Relaxed structures from a DFT study of O on Se's site in free-standing monolayer GeSe (puckered)

They can include metastable forms and reference structures, such as a clean host or a free molecule. Learned potentials proposed many of the starting structures, and made any amorphous part.

A slab (Ge50OSe49, charge +2), relaxed in r2SCAN+rVV10:
100
Lattice="18.8253 0 0 0 23.1651 0 0 0 19" pbc="T T F"
Ge 18.822 13.863 8.049
Ge 18.821 4.602 8.143
Ge 3.793 9.19 8.119
Ge 15.026 9.189 8.116
Ge 18.822 9.21 8.096
Se 1.889 12.125 8.143
Se 16.93 12.126 8.144
Ge 3.782 13.86 8.058
Ge 7.538 13.862 8.076
Ge 11.28 13.863 8.076
Ge 15.037 13.86 8.058
Ge 18.823 18.505 8.134
Se 1.892 7.481 8.245
Se 16.927 7.48 8.242
Ge 7.534 9.145 8.163
Ge 11.283 9.146 8.162
Se 5.664 12.118 8.174
Se 9.409 12.116 8.2
Se 13.154 12.119 8.176
Se 1.894 16.776 8.202
Se 16.927 16.775 8.199
Ge 3.747 18.558 8.202
Ge 15.072 18.555 8.194
Ge 18.819 0.151 8.323
Se 1.873 2.86 8.284
Se 16.944 2.862 8.284
Ge 7.526 4.549 8.345
Ge 3.771 4.581 8.283
Ge 11.293 4.551 8.345
Ge 15.048 4.585 8.286
Se 5.645 7.423 8.334
Se 13.172 7.423 8.329
Se 5.642 16.845 8.266
Se 13.175 16.843 8.261
Se 9.408 16.85 8.278
Ge 7.524 18.589 8.262
Ge 11.292 18.588 8.259
Ge 3.74 23.15 8.324
Ge 15.078 23.145 8.315
Ge 7.512 0.008 8.406
Ge 11.307 0.007 8.404
Se 5.628 2.822 8.425
Se 13.191 2.826 8.423
Se 9.409 7.408 8.352
Se 5.635 21.42 8.407
Se 9.41 21.446 8.446
Se 13.182 21.417 8.406
Se 1.815 21.487 8.426
Se 17.004 21.484 8.426
Se 9.41 2.811 8.461
O 18.817 0.88 10.112
Se 3.764 14.425 10.543
Se 15.054 14.429 10.542
Se 18.822 14.427 10.536
Se 18.822 5.211 10.612
Se 3.76 9.838 10.575
Se 7.525 9.822 10.609
Se 11.294 9.821 10.608
Se 15.059 9.836 10.572
Se 18.822 9.834 10.557
Ge 1.879 11.577 10.605
Ge 5.648 11.571 10.637
Ge 13.171 11.569 10.639
Ge 16.939 11.576 10.607
Se 7.528 14.448 10.557
Se 11.291 14.45 10.556
Ge 1.881 16.162 10.647
Ge 16.938 16.164 10.644
Se 18.823 18.995 10.623
Ge 1.513 2.069 10.689
Ge 17.302 2.063 10.689
Se 3.716 5.163 10.734
Se 15.102 5.166 10.737
Ge 1.864 6.941 10.72
Ge 16.956 6.942 10.719
Ge 9.41 11.558 10.664
Ge 5.639 16.17 10.703
Ge 9.409 16.185 10.714
Ge 13.179 16.173 10.699
Se 3.724 19.079 10.693
Se 7.511 19.088 10.748
Se 11.307 19.086 10.745
Se 15.094 19.074 10.685
Se 3.626 0.532 10.767
Se 15.19 0.528 10.758
Se 7.512 5.158 10.795
Se 11.308 5.159 10.795
Ge 5.616 6.894 10.821
Ge 9.409 6.897 10.838
Ge 13.202 6.897 10.816
Se 7.479 0.555 10.865
Se 11.342 0.555 10.864
Ge 5.542 2.283 10.911
Ge 13.278 2.282 10.908
Ge 1.827 20.772 10.872
Ge 5.612 20.816 10.872
Ge 9.41 20.815 10.909
Ge 13.208 20.813 10.869
Ge 16.99 20.768 10.873
Ge 9.411 2.27 10.951

A slab (Ge50OSe49, charge +2), relaxed in r2SCAN+rVV10:
100
Lattice="18.8253 0 0 0 23.1651 0 0 0 19" pbc="T T F"
Se 2.019 22.639 7.544
Ge 7.49 9.041 8.143
Ge 11.231 13.837 8.135
Ge 3.633 18.516 8.134
Se 5.175 2.231 8.17
Ge 3.682 4.469 8.208
Ge 15.128 4.528 8.217
Ge 18.724 4.703 8.21
Se 9.31 7.145 8.248
Ge 11.248 9.03 8.16
Ge 0 9.226 8.172
Ge 3.751 9.189 8.184
Ge 15.032 9.263 8.187
Ge 3.778 13.807 8.187
Ge 7.506 13.83 8.151
Ge 15 13.779 8.15
Ge 18.809 13.819 8.2
Ge 7.443 18.604 8.245
Ge 11.294 18.598 8.24
Ge 7.69 0.117 8.276
Se 17 2.814 8.327
Se 1.715 2.967 8.336
Se 9.475 2.978 8.335
Ge 11.477 4.585 8.276
Ge 7.741 4.811 8.27
Se 1.878 7.45 8.296
Se 13.188 7.436 8.316
Se 16.904 7.545 8.322
Se 1.876 12.095 8.321
Se 5.661 12.067 8.299
Se 9.375 12.102 8.337
Se 13.083 12.06 8.271
Se 16.916 12.074 8.305
Se 9.35 16.911 8.337
Ge 15.096 18.528 8.259
Se 5.661 21.628 8.345
Ge 15.286 23.15 8.334
Ge 11.408 23.16 8.267
Se 13.288 2.773 8.405
Se 5.583 7.397 8.376
Se 1.875 16.703 8.438
Se 13.183 16.846 8.356
Se 16.954 16.767 8.424
Se 5.557 16.88 8.412
Ge 0.028 18.459 8.427
Se 13.312 21.448 8.424
Se 9.46 21.455 8.423
Se 17.333 21.464 8.566
Ge 3.965 0.148 8.67
Ge 0.621 22.336 9.55
O 0.149 0.862 10.215
Se 11.205 9.624 10.587
Se 7.529 9.679 10.582
Se 3.759 9.781 10.639
Se 18.822 9.781 10.638
Se 14.984 14.346 10.612
Se 7.5 14.485 10.605
Se 11.236 14.495 10.584
Se 3.583 19.391 10.556
Se 11.365 0.611 10.725
Se 7.561 0.664 10.74
Ge 17.324 2.053 10.695
Ge 5.602 2.301 10.723
Se 7.441 4.993 10.722
Se 3.712 5.06 10.656
Se 11.35 5.123 10.746
Se 15.108 5.171 10.669
Se 18.765 5.274 10.675
Se 14.994 9.814 10.654
Ge 13.061 11.458 10.726
Se 3.793 14.34 10.662
Se 18.807 14.366 10.684
Se 11.291 19.136 10.715
Se 15.061 19.092 10.738
Se 7.426 19.213 10.703
Se 15.266 0.507 10.774
Ge 1.485 2.198 10.752
Ge 9.509 2.388 10.824
Ge 5.57 6.802 10.838
Ge 9.401 6.765 10.768
Ge 1.881 6.905 10.76
Ge 13.239 6.899 10.802
Ge 16.903 7.004 10.793
Ge 9.374 11.417 10.776
Ge 1.881 11.521 10.785
Ge 5.675 11.462 10.752
Ge 16.927 11.523 10.769
Ge 9.364 16.228 10.777
Ge 13.153 16.154 10.794
Ge 5.579 20.96 10.85
Ge 13.329 2.278 10.874
Ge 16.886 16.05 10.862
Ge 1.906 16.053 10.885
Ge 5.597 16.15 10.855
Se 18.788 18.897 10.947
Ge 9.409 20.874 10.882
Ge 13.194 20.857 10.88
Se 3.534 0.509 10.972
Ge 16.966 20.693 11.012
Ge 1.63 20.712 11.456

A slab (Ge50OSe49, charge +2), relaxed in r2SCAN+rVV10:
100
Lattice="18.8253 0 0 0 23.1651 0 0 0 19" pbc="T T F"
Ge 0 4.592 8.126
Ge 0.001 9.212 8.09
Ge 3.796 9.192 8.111
Ge 15.031 9.191 8.111
Se 1.893 12.125 8.147
Se 16.934 12.125 8.147
Ge 0.001 13.863 8.06
Ge 3.787 13.859 8.07
Ge 7.544 13.862 8.087
Ge 11.284 13.862 8.087
Ge 15.04 13.86 8.069
Ge 0.002 18.497 8.142
Se 1.896 7.482 8.232
Se 16.932 7.482 8.232
Ge 7.537 9.146 8.156
Ge 11.289 9.146 8.156
Se 5.669 12.118 8.183
Se 9.414 12.115 8.21
Se 13.158 12.119 8.183
Se 1.897 16.767 8.218
Se 16.931 16.768 8.217
Ge 3.749 18.549 8.208
Ge 15.08 18.551 8.209
Ge 0.002 0.147 8.321
Se 1.878 2.85 8.27
Se 16.947 2.854 8.276
Ge 7.531 4.546 8.327
Ge 11.298 4.548 8.331
Ge 3.775 4.574 8.267
Ge 15.051 4.579 8.272
Se 5.648 7.424 8.317
Se 9.413 7.407 8.336
Se 13.178 7.422 8.318
Se 5.646 16.838 8.279
Se 9.414 16.848 8.291
Se 13.182 16.84 8.277
Ge 7.528 18.585 8.273
Ge 11.299 18.586 8.273
Ge 3.745 23.142 8.316
Ge 15.083 23.14 8.311
Ge 7.517 -0.002 8.395
Ge 11.311 -0.002 8.394
Se 5.633 2.817 8.411
Se 9.415 2.809 8.449
Se 13.196 2.821 8.417
Se 5.641 21.412 8.409
Se 9.414 21.435 8.449
Se 13.187 21.41 8.407
Se 1.819 21.483 8.43
Se 17.009 21.481 8.425
O 0.001 0.885 10.107
Se 0.001 5.205 10.594
Se 0.001 9.83 10.554
Se 3.764 9.83 10.571
Se 7.529 9.81 10.606
Se 11.298 9.81 10.606
Se 15.063 9.83 10.57
Ge 1.884 11.571 10.608
Ge 5.652 11.56 10.644
Ge 13.175 11.56 10.644
Ge 16.943 11.571 10.608
Se 0.001 14.417 10.55
Se 3.769 14.419 10.557
Se 7.533 14.445 10.569
Se 11.296 14.447 10.568
Se 15.058 14.421 10.555
Se 0.002 18.997 10.629
Ge 1.518 2.068 10.681
Ge 17.306 2.063 10.684
Se 3.719 5.16 10.717
Se 15.108 5.164 10.722
Ge 1.867 6.936 10.706
Ge 16.962 6.938 10.707
Ge 9.414 11.546 10.671
Ge 1.885 16.154 10.663
Ge 5.644 16.166 10.716
Ge 9.414 16.183 10.726
Ge 13.184 16.168 10.714
Ge 16.943 16.155 10.662
Se 3.728 19.078 10.698
Se 15.101 19.077 10.698
Se 3.633 0.53 10.757
Se 15.193 0.526 10.753
Se 7.514 5.155 10.777
Se 11.312 5.158 10.781
Ge 5.619 6.89 10.803
Ge 9.411 6.894 10.821
Ge 13.207 6.894 10.804
Se 7.515 19.087 10.758
Se 11.313 19.086 10.758
Se 7.483 0.554 10.855
Se 11.345 0.552 10.854
Ge 5.547 2.282 10.896
Ge 9.415 2.268 10.94
Ge 13.281 2.279 10.902
Ge 1.832 20.772 10.878
Ge 5.615 20.817 10.875
Ge 9.414 20.814 10.913
Ge 13.213 20.815 10.873
Ge 16.997 20.772 10.875

A slab (Ge50OSe49), relaxed in r2SCAN+rVV10:
100
Lattice="18.8253 0 0 0 23.1651 0 0 0 19" pbc="T T F"
Ge 0.001 0.075 8.1
Se 16.954 2.911 8.149
Ge 0.002 4.648 8.051
Ge 3.741 23.076 8.123
Ge 15.086 23.073 8.12
Se 1.875 2.912 8.153
Ge 3.776 4.616 8.174
Ge 7.527 4.572 8.222
Ge 11.299 4.572 8.22
Ge 15.051 4.615 8.171
Ge 0.001 18.441 8.245
Ge 7.516 23.115 8.213
Ge 11.311 23.114 8.212
Se 9.413 2.841 8.33
Se 5.626 2.852 8.295
Se 13.2 2.851 8.291
Ge 7.539 9.209 8.324
Ge 11.288 9.209 8.324
Ge 0.001 9.272 8.266
Ge 3.794 9.253 8.289
Ge 15.033 9.253 8.286
Ge 0.001 13.861 8.323
Ge 3.786 13.86 8.333
Ge 15.041 13.86 8.333
Ge 3.745 18.492 8.285
Ge 7.529 18.515 8.315
Ge 11.298 18.514 8.315
Ge 15.081 18.491 8.286
Se 5.639 21.369 8.341
Se 13.187 21.367 8.342
Se 1.895 7.546 8.355
Se 5.65 7.491 8.425
Se 9.413 7.47 8.435
Se 13.178 7.491 8.423
Se 16.933 7.546 8.354
Ge 7.54 13.869 8.356
Ge 11.287 13.87 8.356
Se 1.895 16.727 8.434
Se 16.933 16.727 8.435
Se 1.815 21.426 8.364
Se 9.413 21.402 8.385
Se 17.012 21.425 8.362
Se 1.894 12.138 8.455
Se 5.67 12.133 8.486
Se 9.414 12.138 8.505
Se 13.157 12.134 8.485
Se 16.933 12.138 8.454
Se 5.64 16.791 8.474
Se 9.413 16.788 8.482
Se 13.186 16.79 8.474
O -0.001 0.87 9.872
Se 3.637 0.538 10.545
Se 15.19 0.54 10.542
Ge 1.5 2.035 10.502
Ge 17.321 2.036 10.498
Se 0.001 5.157 10.536
Se 3.72 5.11 10.644
Se 15.106 5.11 10.642
Se 7.484 0.566 10.658
Se 11.345 0.568 10.657
Ge 5.544 2.275 10.744
Ge 13.282 2.278 10.74
Se 7.515 5.104 10.692
Se 11.313 5.104 10.689
Se 0.001 9.798 10.734
Se 0.001 19.061 10.683
Se 3.723 19.153 10.727
Se 15.104 19.152 10.727
Ge 9.413 2.267 10.785
Ge 1.866 6.87 10.784
Ge 16.961 6.87 10.783
Se 3.768 9.793 10.754
Se 7.534 9.772 10.784
Se 11.294 9.772 10.783
Se 15.059 9.792 10.752
Se 0.001 14.443 10.777
Se 3.773 14.449 10.785
Se 15.054 14.448 10.785
Se 7.531 14.481 10.806
Se 11.297 14.481 10.806
Se 7.514 19.151 10.754
Se 11.313 19.151 10.755
Ge 1.825 20.846 10.824
Ge 17.002 20.846 10.821
Ge 5.618 20.883 10.815
Ge 13.208 20.882 10.816
Ge 5.619 6.823 10.861
Ge 9.414 6.823 10.871
Ge 13.208 6.823 10.859
Ge 1.885 11.523 10.902
Ge 5.655 11.511 10.931
Ge 9.414 11.501 10.949
Ge 13.172 11.511 10.93
Ge 16.941 11.523 10.901
Ge 1.884 16.175 10.897
Ge 5.639 16.198 10.928
Ge 9.414 16.215 10.936
Ge 13.188 16.197 10.929
Ge 16.943 16.175 10.897
Ge 9.413 20.875 10.853

A slab (Ge50OSe49), relaxed in r2SCAN+rVV10:
100
Lattice="18.8253 0 0 0 23.1651 0 0 0 19" pbc="T T F"
Ge 0.18 22.844 7.769
Se 1.964 21.097 8.093
Ge 3.792 22.944 8.147
Se 1.773 3.024 8.318
Se 5.567 2.873 8.443
Ge 3.723 4.657 8.433
Ge 18.733 4.724 8.381
Ge 3.8 18.395 8.415
Ge 18.801 18.353 8.351
Ge 7.541 23.144 8.393
Ge 11.341 0.001 8.476
Ge 15.167 0.075 8.506
Ge 7.514 4.57 8.469
Ge 11.327 4.55 8.528
Ge 15.073 4.574 8.508
Ge 7.554 18.486 8.517
Ge 15.092 18.5 8.496
Se 5.694 21.341 8.474
Se 9.408 2.837 8.571
Se 13.217 2.822 8.649
Se 16.995 2.903 8.633
Se 1.879 7.569 8.636
Ge 7.54 9.184 8.592
Ge 11.258 9.185 8.616
Ge 3.79 9.259 8.557
Ge 15.007 9.266 8.603
Ge 18.8 9.292 8.563
Ge 3.794 13.839 8.558
Ge 15.015 13.838 8.599
Ge 18.813 13.836 8.556
Ge 7.561 13.871 8.62
Ge 11.29 13.863 8.629
Se 1.905 16.677 8.571
Se 16.893 16.668 8.619
Ge 11.321 18.557 8.556
Se 9.43 21.437 8.585
Se 13.261 21.472 8.586
Se 17.07 21.483 8.583
Se 9.394 7.428 8.731
Se 5.637 7.481 8.692
Se 13.155 7.49 8.716
Se 16.907 7.572 8.679
Se 1.891 12.123 8.701
Se 5.691 12.132 8.737
Se 16.912 12.122 8.726
Se 5.694 16.717 8.678
Se 9.454 16.803 8.727
Se 13.195 16.823 8.736
Se 9.423 12.135 8.788
Se 13.136 12.108 8.78
Ge 1.113 1.086 9.742
Se 3.42 0.459 10.587
Ge 1.819 20.824 10.616
Se 7.393 0.578 10.833
Ge 5.391 2.237 10.849
Se 0.031 19.014 10.766
Se 3.716 19.148 10.836
Se 11.303 0.54 10.936
Se 15.235 0.548 10.945
Se 7.463 5.032 10.948
Se 3.701 5.108 10.902
Se 0 5.224 10.877
Se 7.508 19.167 10.945
Se 15.157 19.215 10.929
Ge 9.369 2.252 11.021
Se 11.287 5.078 10.995
Se 15.068 5.161 10.969
Se 3.773 9.812 11.021
Se 7.524 9.77 11.048
Se 18.823 9.82 11.03
Se 0.004 14.456 10.998
Se 3.776 14.452 11.003
Se 15.047 14.459 11.045
Se 11.333 19.225 10.979
Ge 5.605 20.874 10.957
Ge 17.099 20.857 11.031
Ge 13.261 20.962 11.046
O 0.069 1.596 11.067
Ge 13.297 2.203 11.104
Ge 5.604 6.796 11.126
Ge 1.882 6.914 11.07
Ge 16.934 6.917 11.123
Se 11.269 9.752 11.077
Se 15.039 9.806 11.069
Se 7.553 14.496 11.069
Se 11.306 14.511 11.072
Ge 1.892 16.186 11.059
Ge 5.649 16.198 11.143
Ge 16.941 16.186 11.094
Ge 9.41 20.914 11.054
Ge 17.29 2.458 11.163
Ge 9.368 6.761 11.162
Ge 13.162 6.842 11.155
Ge 1.89 11.545 11.158
Ge 5.664 11.524 11.185
Ge 9.403 11.491 11.231
Ge 13.137 11.506 11.229
Ge 16.928 11.54 11.183
Ge 9.427 16.244 11.187
Ge 13.198 16.225 11.192

A slab (Ge50OSe49, charge +1, net moment 1 μB), relaxed in r2SCAN+rVV10:
100
Lattice="18.8253 0 0 0 23.1651 0 0 0 19" pbc="T T F"
Se 1.754 21.971 7.486
Ge 3.812 0.076 7.929
Ge 0.011 4.574 7.976
Ge 3.791 4.6 8.043
Se 1.908 2.888 8.083
Ge 15.141 4.464 8.106
Ge 3.805 9.238 8.101
Ge 7.577 9.175 8.128
Ge 11.307 9.156 8.14
Ge 15.029 9.236 8.128
Ge 18.821 9.268 8.101
Se 5.65 2.828 8.221
Se 17.039 2.752 8.177
Ge 7.562 4.539 8.151
Ge 11.376 4.479 8.154
Se 1.894 7.534 8.163
Se 5.673 7.475 8.232
Se 16.931 7.535 8.194
Ge 3.777 13.889 8.222
Ge 7.512 13.917 8.211
Ge 3.606 18.625 8.234
Se 5.656 21.377 8.215
Ge 7.561 23.094 8.184
Se 13.268 2.72 8.297
Se 9.451 2.79 8.266
Se 9.439 7.407 8.273
Se 13.199 7.445 8.285
Se 1.882 12.163 8.299
Se 5.662 12.151 8.299
Se 9.39 12.191 8.336
Se 13.137 12.193 8.318
Se 16.925 12.172 8.317
Ge 11.256 13.937 8.256
Ge 15.033 13.911 8.263
Ge 18.818 13.902 8.265
Ge 11.377 23.106 8.335
Ge 11.277 18.584 8.406
Ge 7.455 18.655 8.396
Se 9.456 21.383 8.43
Ge 15.247 23.064 8.388
Se 1.84 16.78 8.497
Se 13.161 16.825 8.487
Se 16.942 16.817 8.541
Se 9.359 16.896 8.458
Se 5.542 16.959 8.475
Ge 15.052 18.539 8.47
Se 13.28 21.38 8.526
Ge 18.82 18.538 8.61
Se 17.159 21.308 8.731
Ge 0.559 22.173 9.511
O 0.189 0.791 10.009
Se 3.591 0.445 10.414
Se 0.022 5.19 10.446
Ge 17.452 2.009 10.547
Ge 1.636 2.083 10.476
Se 3.748 5.164 10.514
Se 7.473 0.564 10.635
Se 7.529 5.108 10.609
Se 11.344 5.074 10.61
Se 15.144 5.097 10.556
Ge 1.887 6.917 10.607
Ge 16.976 6.893 10.633
Se 0.001 9.791 10.584
Se 3.776 9.778 10.579
Se 7.546 9.762 10.59
Se 11.288 9.779 10.594
Se 15.046 9.806 10.599
Se 3.526 19.422 10.64
Ge 5.515 2.236 10.668
Ge 9.403 2.294 10.743
Ge 9.446 6.816 10.727
Ge 13.241 6.809 10.732
Ge 5.642 6.869 10.685
Ge 1.894 11.511 10.736
Ge 5.666 11.499 10.737
Se 3.781 14.395 10.699
Se 15.017 14.396 10.746
Se 7.477 14.507 10.68
Se 11.232 14.469 10.731
Ge 5.524 21.047 10.718
Se 11.352 0.597 10.765
Se 15.274 0.572 10.778
Ge 13.313 2.307 10.783
Ge 9.409 11.506 10.771
Ge 13.153 11.525 10.753
Ge 16.937 11.522 10.751
Se 0.004 14.399 10.758
Se 7.409 19.235 10.832
Ge 1.904 16.117 10.934
Ge 5.587 16.204 10.905
Ge 9.358 16.228 10.89
Ge 13.14 16.152 10.926
Se 11.253 19.142 10.868
Ge 9.363 20.902 10.919
Ge 16.915 16.092 10.974
Se 14.988 19.023 10.954
Ge 13.159 20.847 11
Se 18.757 18.915 11.135
Ge 16.877 20.664 11.189
Ge 1.587 20.792 11.514

A slab (Ge50OSe49, charge +1, net moment 1 μB), relaxed in r2SCAN+rVV10:
100
Lattice="18.8253 0 0 0 23.1651 0 0 0 19" pbc="T T F"
Se 1.864 2.969 7.923
Ge 3.793 4.657 8.011
Ge 18.812 4.711 8
Ge 3.771 13.84 8.015
Ge 7.592 13.774 7.983
Ge 11.319 13.832 8.035
Se 13.18 16.714 8.05
Ge 7.549 18.452 8.025
Ge 11.322 18.477 8.018
Ge 7.518 4.587 8.091
Se 1.89 7.56 8.148
Ge 11.324 9.187 8.124
Ge 15.053 9.201 8.106
Ge 3.783 9.296 8.054
Ge 7.533 9.273 8.097
Ge 18.8 9.26 8.087
Se 9.47 12.013 8.13
Se 1.87 12.117 8.144
Se 5.664 12.09 8.094
Ge 15.063 13.893 8.087
Ge 18.819 13.885 8.076
Se 5.698 16.669 8.09
Se 9.435 16.745 8.11
Ge 3.81 18.422 8.094
Ge 15.075 18.508 8.148
Ge 3.735 23.038 8.101
Se 5.622 2.865 8.177
Se 16.975 2.9 8.217
Ge 11.23 4.63 8.167
Ge 15.029 4.609 8.183
Se 13.212 7.396 8.242
Se 5.644 7.539 8.19
Se 9.409 7.508 8.195
Se 16.933 7.484 8.238
Se 13.207 12.123 8.197
Se 16.937 12.144 8.199
Se 1.877 16.749 8.187
Se 16.984 16.767 8.211
Ge 0.016 18.543 8.248
Ge 7.519 23.116 8.168
Ge 11.361 23.132 8.241
Se 9.39 2.86 8.292
Se 13.13 2.904 8.275
Se 5.645 21.372 8.293
Se 9.444 21.419 8.274
Ge 15.106 0.171 8.357
Se 1.887 21.321 8.453
Se 13.318 21.5 8.453
Se 17.093 21.754 8.502
Ge 0.256 22.976 9.401
Ge 1.457 2.054 10.199
Se 7.58 14.349 10.441
Se 3.571 0.67 10.495
Se 0.081 5.236 10.479
Se 3.726 5.171 10.475
Se 7.488 5.213 10.542
Se 0.002 9.832 10.545
Se 15.069 9.815 10.549
Se 3.773 9.859 10.515
Se 0.017 14.431 10.544
Se 3.8 14.389 10.48
Se 11.322 14.438 10.478
Se 15.053 14.494 10.545
Ge 13.205 16.279 10.522
Se 7.57 19.006 10.511
Se 11.298 19.001 10.507
Se 7.426 0.575 10.612
Ge 5.538 2.355 10.645
Se 11.246 5.25 10.632
Ge 5.598 6.924 10.647
Ge 1.93 6.983 10.603
Se 7.535 9.832 10.554
Se 11.333 9.764 10.58
Ge 9.449 11.541 10.603
Ge 1.883 11.588 10.607
Ge 5.659 11.592 10.572
Ge 1.92 16.145 10.635
Ge 5.705 16.099 10.551
Ge 9.433 16.121 10.567
Ge 16.954 16.203 10.649
Se 3.894 18.842 10.564
Se 15.039 18.846 10.585
Se 11.24 0.591 10.684
Ge 16.728 2.787 10.698
Se 15.142 5.069 10.698
Ge 13.148 6.911 10.691
Ge 17.008 6.911 10.697
Ge 9.334 6.981 10.665
Ge 13.191 11.546 10.657
Ge 16.943 11.568 10.651
Se 0.07 18.999 10.745
Ge 5.663 20.669 10.735
Ge 9.443 20.732 10.704
Se 15.057 0.902 10.794
Ge 9.32 2.289 10.769
Ge 13.002 2.436 10.774
Ge 2.033 20.596 10.937
Ge 13.287 20.593 10.854
O 0 22.275 11.03
Ge 17.351 21.127 11.077

A slab (Ge50OSe49, charge +1, net moment 1 μB), relaxed in r2SCAN+rVV10:
100
Lattice="18.8253 0 0 0 23.1651 0 0 0 19" pbc="T T F"
Ge 0.001 4.619 8.093
Ge 0 0.108 8.223
Se 1.876 2.88 8.222
Se 16.951 2.88 8.223
Ge 3.776 4.592 8.225
Ge 15.052 4.592 8.225
Ge 0.001 9.241 8.177
Ge 3.796 9.22 8.198
Ge 7.539 9.176 8.239
Ge 11.288 9.176 8.239
Ge 15.031 9.221 8.199
Ge 0.001 13.865 8.2
Ge 3.786 13.863 8.209
Ge 7.541 13.869 8.231
Ge 11.285 13.87 8.231
Ge 15.041 13.863 8.21
Ge 0.001 18.476 8.219
Ge 3.742 23.105 8.232
Ge 15.084 23.104 8.233
Ge 7.529 4.553 8.281
Ge 11.298 4.553 8.28
Se 1.895 7.512 8.29
Se 16.932 7.512 8.29
Se 1.894 12.134 8.304
Se 5.67 12.129 8.337
Se 13.157 12.129 8.337
Se 16.933 12.134 8.304
Se 1.896 16.753 8.341
Se 16.931 16.753 8.342
Ge 3.749 18.527 8.271
Ge 15.078 18.527 8.273
Ge 7.53 18.554 8.316
Ge 11.297 18.554 8.317
Ge 7.516 23.141 8.326
Ge 11.312 23.141 8.327
Se 5.629 2.831 8.365
Se 9.413 2.818 8.4
Se 13.198 2.831 8.365
Se 9.414 7.436 8.388
Se 5.65 7.455 8.371
Se 13.177 7.455 8.371
Se 9.414 12.131 8.36
Se 5.644 16.818 8.392
Se 9.413 16.819 8.405
Se 13.183 16.818 8.394
Se 1.817 21.449 8.413
Se 5.641 21.389 8.397
Se 9.413 21.421 8.44
Se 13.186 21.388 8.398
Se 17.009 21.448 8.415
O 0.001 0.876 10.001
Ge 1.511 2.052 10.601
Ge 17.317 2.051 10.602
Se 0.001 5.184 10.57
Se 0.001 9.811 10.644
Se 3.633 0.535 10.664
Se 15.193 0.535 10.665
Se 3.721 5.137 10.686
Se 7.514 5.129 10.74
Se 11.313 5.129 10.74
Se 15.106 5.138 10.686
Ge 1.866 6.908 10.743
Ge 16.961 6.908 10.743
Se 3.766 9.81 10.661
Se 7.531 9.792 10.694
Se 11.296 9.792 10.694
Se 15.061 9.81 10.662
Se 0.001 14.429 10.672
Se 3.771 14.432 10.679
Se 15.056 14.432 10.68
Se 7.531 14.459 10.698
Se 11.296 14.459 10.698
Se 0.001 19.027 10.683
Se 3.726 19.114 10.738
Se 15.101 19.114 10.74
Se 7.482 0.564 10.778
Se 11.346 0.564 10.778
Ge 5.543 2.281 10.833
Ge 13.284 2.281 10.833
Ge 5.62 6.86 10.833
Ge 9.414 6.859 10.85
Ge 13.207 6.86 10.833
Ge 1.885 11.546 10.757
Ge 5.654 11.535 10.789
Ge 9.413 11.524 10.812
Ge 13.173 11.535 10.789
Ge 16.942 11.546 10.757
Ge 1.885 16.163 10.794
Ge 5.641 16.178 10.838
Ge 9.413 16.193 10.848
Ge 13.186 16.178 10.839
Ge 16.943 16.163 10.795
Se 7.515 19.118 10.78
Se 11.311 19.118 10.781
Ge 9.413 2.272 10.875
Ge 1.829 20.81 10.87
Ge 5.617 20.849 10.868
Ge 9.413 20.845 10.907
Ge 13.209 20.849 10.87
Ge 16.999 20.81 10.871

A slab (Ge50OSe49), relaxed in HSE06:
100
Lattice="18.9911 0 0 0 23.0254 0 0 0 19" pbc="T T F"
Ge 0 4.626 8.09
Ge -0.001 0.084 8.167
Se 1.891 2.89 8.186
Se 17.101 2.89 8.187
Ge 3.812 4.59 8.209
Ge 15.18 4.591 8.21
Ge 3.764 22.941 8.188
Ge 15.227 22.941 8.189
Se 5.673 2.819 8.334
Se 13.319 2.82 8.335
Ge 7.592 4.537 8.26
Ge 11.399 4.537 8.261
Se 1.911 7.487 8.338
Se 17.081 7.487 8.338
Ge 7.607 9.147 8.307
Ge 11.384 9.146 8.307
Ge 0 9.217 8.253
Ge 3.828 9.194 8.273
Ge 15.164 9.194 8.273
Ge 0 13.784 8.3
Ge 3.82 13.783 8.308
Ge 7.608 13.79 8.328
Ge 11.383 13.791 8.328
Ge 15.171 13.783 8.308
Ge 0 18.342 8.27
Ge 3.781 18.392 8.304
Ge 7.594 18.426 8.336
Ge 11.397 18.425 8.336
Ge 15.21 18.39 8.305
Ge 7.577 22.988 8.275
Ge 11.414 22.988 8.275
Se 9.496 2.804 8.366
Se 5.701 7.43 8.405
Se 9.496 7.404 8.42
Se 13.29 7.429 8.405
Se 1.911 12.057 8.404
Se 5.721 12.051 8.434
Se 13.27 12.052 8.434
Se 17.08 12.057 8.404
Se 1.912 16.622 8.414
Se 17.08 16.621 8.414
Se 5.684 21.237 8.379
Se 13.307 21.236 8.38
Se 1.828 21.286 8.418
Se 9.496 21.274 8.415
Se 17.163 21.286 8.418
Se 9.496 12.055 8.453
Se 5.693 16.69 8.453
Se 9.495 16.695 8.463
Se 13.298 16.689 8.453
O -0.001 0.884 9.93
Ge 1.518 2.043 10.541
Ge 17.475 2.042 10.543
Se 3.663 0.533 10.612
Se 15.329 0.533 10.613
Se 0.001 5.137 10.571
Se 7.547 0.555 10.722
Se 11.445 0.556 10.722
Se 3.758 5.098 10.674
Se 7.579 5.077 10.723
Se 11.412 5.077 10.723
Se 15.234 5.098 10.674
Se 0 9.742 10.717
Se 3.802 9.735 10.734
Se 15.189 9.735 10.734
Se 0 18.907 10.72
Ge 5.59 2.269 10.787
Ge 9.496 2.259 10.825
Ge 13.402 2.269 10.787
Ge 1.882 6.859 10.776
Ge 17.11 6.859 10.776
Se 7.601 9.713 10.762
Se 11.391 9.713 10.761
Se 0 14.336 10.758
Se 3.808 14.342 10.764
Se 15.183 14.342 10.764
Se 7.599 14.374 10.781
Se 11.392 14.374 10.781
Se 3.762 18.999 10.757
Se 7.581 19.019 10.784
Se 11.41 19.019 10.784
Se 15.229 18.997 10.757
Ge 5.666 20.745 10.847
Ge 13.325 20.745 10.848
Ge 5.672 6.81 10.851
Ge 9.495 6.8 10.865
Ge 13.319 6.81 10.851
Ge 9.496 11.444 10.901
Ge 1.903 11.469 10.855
Ge 5.706 11.454 10.883
Ge 13.285 11.454 10.882
Ge 17.088 11.469 10.854
Ge 1.901 16.068 10.872
Ge 5.692 16.09 10.902
Ge 9.495 16.11 10.91
Ge 13.299 16.09 10.902
Ge 17.09 16.068 10.872
Ge 1.852 20.684 10.868
Ge 9.496 20.746 10.879
Ge 17.139 20.683 10.87
